Relaxed surfaces of La7Pt3 (P63mc)

Miller indices refer to the conventional cell with roughly a = 10.4 Å, c = 6.5 Å. A slab's termination, or an adsorbate's site, needn't be the most stable one. Unless it was free, the lattice is the bulk crystal's, which may come from another functional.

A (10-10) slab (28 La and 12 Pt atoms), relaxed in r2SCAN:
40
Lattice="6.6228 0 0 0 10.3441 0 0 0 32.2545" pbc="T T F"
La 4.329 5.172 7.706
La 1.602 2.13 8.434
La 1.602 8.214 8.434
Pt 5.324 2.88 8.964
Pt 5.324 7.464 8.964
La 4.887 0 9.336
La 0.286 5.172 10.191
Pt 1.861 0 10.354
La 3.646 3.215 11.324
La 3.646 7.129 11.324
La 0.335 2.029 11.949
La 0.335 8.315 11.949
Pt 5.315 5.172 12.776
La 3.454 0 13.044
La 1.607 5.172 13.931
Pt 1.974 2.241 14.416
Pt 1.974 8.103 14.416
La 4.926 3.19 14.986
La 4.926 7.154 14.986
La 0.396 0 15.472
La 3.707 0 16.782
La 1.614 3.19 17.268
La 1.614 7.154 17.268
Pt 5.286 2.241 17.839
Pt 5.286 8.103 17.839
La 4.918 5.172 18.323
La 0.143 0 19.211
Pt 2.003 5.172 19.478
La 3.646 2.029 20.306
La 3.646 8.315 20.306
La 0.334 3.215 20.93
La 0.334 7.129 20.93
Pt 5.172 0 21.9
La 3.597 5.172 22.064
La 1.575 0 22.918
Pt 2.012 2.88 23.291
Pt 2.012 7.464 23.291
La 4.913 2.13 23.82
La 4.913 8.214 23.82
La 1.017 5.172 24.548

A (0001) slab (28 La and 12 Pt atoms), relaxed in r2SCAN with the first 20 atoms held:
40
Lattice="10.3441 0 0 -5.172 8.9582 0 0 0 27.3566" pbc="T T F"
La 5.172 2.986 11.131
La -2.022 4.805 11.321
La 2.022 4.805 11.321
La 0 8.307 11.321
La 1.962 1.133 12.585
La 8.382 1.133 12.585
La 5.172 6.692 12.585
Pt 0 3.374 12.914
Pt -2.25 7.271 12.914
Pt 2.25 7.271 12.914
La 0 5.972 14.443
La 5.172 0.651 14.633
La 3.15 4.154 14.633
La 7.194 4.154 14.633
La 0 2.266 15.896
La -3.21 7.825 15.896
La 3.21 7.825 15.896
Pt 2.922 1.687 16.225
Pt 7.422 1.687 16.225
Pt 5.172 5.584 16.225
La 5.172 0.712 7.971
La 3.203 4.123 7.971
La 7.141 4.123 7.971
La 0 5.972 8.394
La 0 2.319 9.473
La -3.164 7.799 9.473
La 3.164 7.799 9.473
Pt 2.953 1.705 9.615
Pt 7.391 1.705 9.615
Pt 5.172 5.549 9.615
La 5.172 2.986 17.678
La -2.018 4.807 17.987
La 2.018 4.807 17.987
La 0 8.303 17.987
Pt 0 3.021 18.909
Pt -2.555 7.447 18.909
Pt 2.555 7.447 18.909
La 2.08 1.201 19.21
La 8.264 1.201 19.21
La 5.172 6.556 19.21

A (10-12) slab (56 La and 24 Pt atoms), relaxed in r2SCAN with the first 33 atoms held:
80
Lattice="10.3441 0 0 0 19.1013 0 0 0 27.8472" pbc="T T F"
La 3.21 13.484 11.944
La 7.134 13.484 11.944
La 5.172 18.667 12.009
Pt 2.922 4.568 12.06
Pt 7.422 4.568 12.06
La 2.022 8.088 12.592
La 8.322 8.088 12.592
La 1.962 1.808 12.73
La 8.382 1.808 12.73
La 2.022 17.028 12.818
La 8.322 17.028 12.818
La 5.172 6.316 13.044
La 5.172 10.296 13.123
Pt 2.25 10.953 13.23
Pt 8.094 10.953 13.23
Pt 0 18.921 13.815
La 0 13.742 14.032
La 5.172 2.97 14.483
Pt 0 7.298 14.581
La 5.172 15.695 14.657
La 1.962 5.082 15.05
La 8.382 5.082 15.05
La 0 10.265 15.115
Pt 2.25 15.266 15.166
Pt 8.094 15.266 15.166
La 3.15 18.786 15.698
La 7.194 18.786 15.698
La 3.21 12.507 15.836
La 7.134 12.507 15.836
La 3.15 8.625 15.924
La 7.194 8.625 15.924
La 0 1.894 16.229
La 0 17.015 16.15
La 0 12.065 7.735
La 5.172 0.517 8.314
La 5.172 13.389 8.617
Pt 0 5.191 8.87
La 0 8.037 8.992
La 1.839 2.855 9.126
La 8.505 2.855 9.126
Pt 2.242 13.145 9.133
Pt 8.102 13.145 9.133
La 3.188 16.399 9.306
La 7.156 16.399 9.306
La 3.118 6.285 9.67
La 7.226 6.285 9.67
La 3.151 10.252 9.786
La 7.193 10.252 9.786
Pt 2.975 0.3 10.128
Pt 7.369 0.3 10.128
La 0 14.751 10.102
La 0 18.806 10.175
Pt 5.172 8.203 10.771
La 5.172 3.082 10.909
La 0 11.322 11.316
Pt 5.172 15.671 11.302
La 0 5.053 11.761
Pt 2.988 2.528 16.482
Pt 7.356 2.528 16.482
La 5.172 5.282 17.118
Pt 5.172 10.357 17.139
La 0 7.235 17.635
Pt 5.172 17.866 17.614
La 0 13.586 17.769
La 3.224 15.732 17.996
La 7.12 15.732 17.996
Pt 2.847 6.8 18.088
Pt 7.497 6.8 18.088
La 5.172 1.671 18.289
Pt 2.546 12.979 18.773
Pt 7.798 12.979 18.773
La 2.07 4.077 18.884
La 8.274 4.077 18.884
La 2.088 10.164 18.935
La 8.256 10.164 18.935
La 2.025 0.189 19.022
La 8.319 0.189 19.022
Pt 0 2.107 19.293
La 5.172 8.255 19.309
La 5.172 12.24 19.38

A (10-11) slab (28 La and 12 Pt atoms), relaxed in r2SCAN with the first 17 atoms held:
40
Lattice="10.3441 0 0 5.172 11.1405 0 0 0 26.5277" pbc="T T F"
La 5.172 1.657 11.718
La 1.962 4.012 11.785
La 8.382 4.012 11.785
Pt 10.344 9.8 12.033
La 2.022 0.308 12.952
La 8.322 0.308 12.952
La 5.172 5.616 13.145
La 8.382 7.802 13.101
La 12.306 7.802 13.101
Pt 10.344 2.405 13.382
Pt 2.922 5.73 15.042
Pt 7.422 5.73 15.042
La 5.172 8.632 15.034
La 10.344 5.069 15.122
La 10.344 10.682 15.09
La 3.15 2.8 15.228
La 7.194 2.8 15.228
La 5.172 1.534 8.15
La 5.172 5.052 9.58
La 10.344 1.509 9.762
La 8.394 9.805 9.809
La 12.294 9.805 9.809
Pt 2.909 1.643 9.943
Pt 7.435 1.643 9.943
La 10.344 6.57 9.885
Pt 7.436 6.737 10.481
Pt 13.252 6.737 10.481
La 5.172 8.453 10.914
Pt 7.483 10.409 15.697
Pt 13.205 10.409 15.697
La 10.344 1.21 16.219
La 8.373 7.819 16.987
La 12.315 7.819 16.987
La 5.172 5.442 17.058
Pt 5.172 2.472 17.356
Pt 10.344 6.005 18.07
La 3.185 0.606 18.17
La 7.159 0.606 18.17
La 2.06 4.119 18.339
La 8.284 4.119 18.339
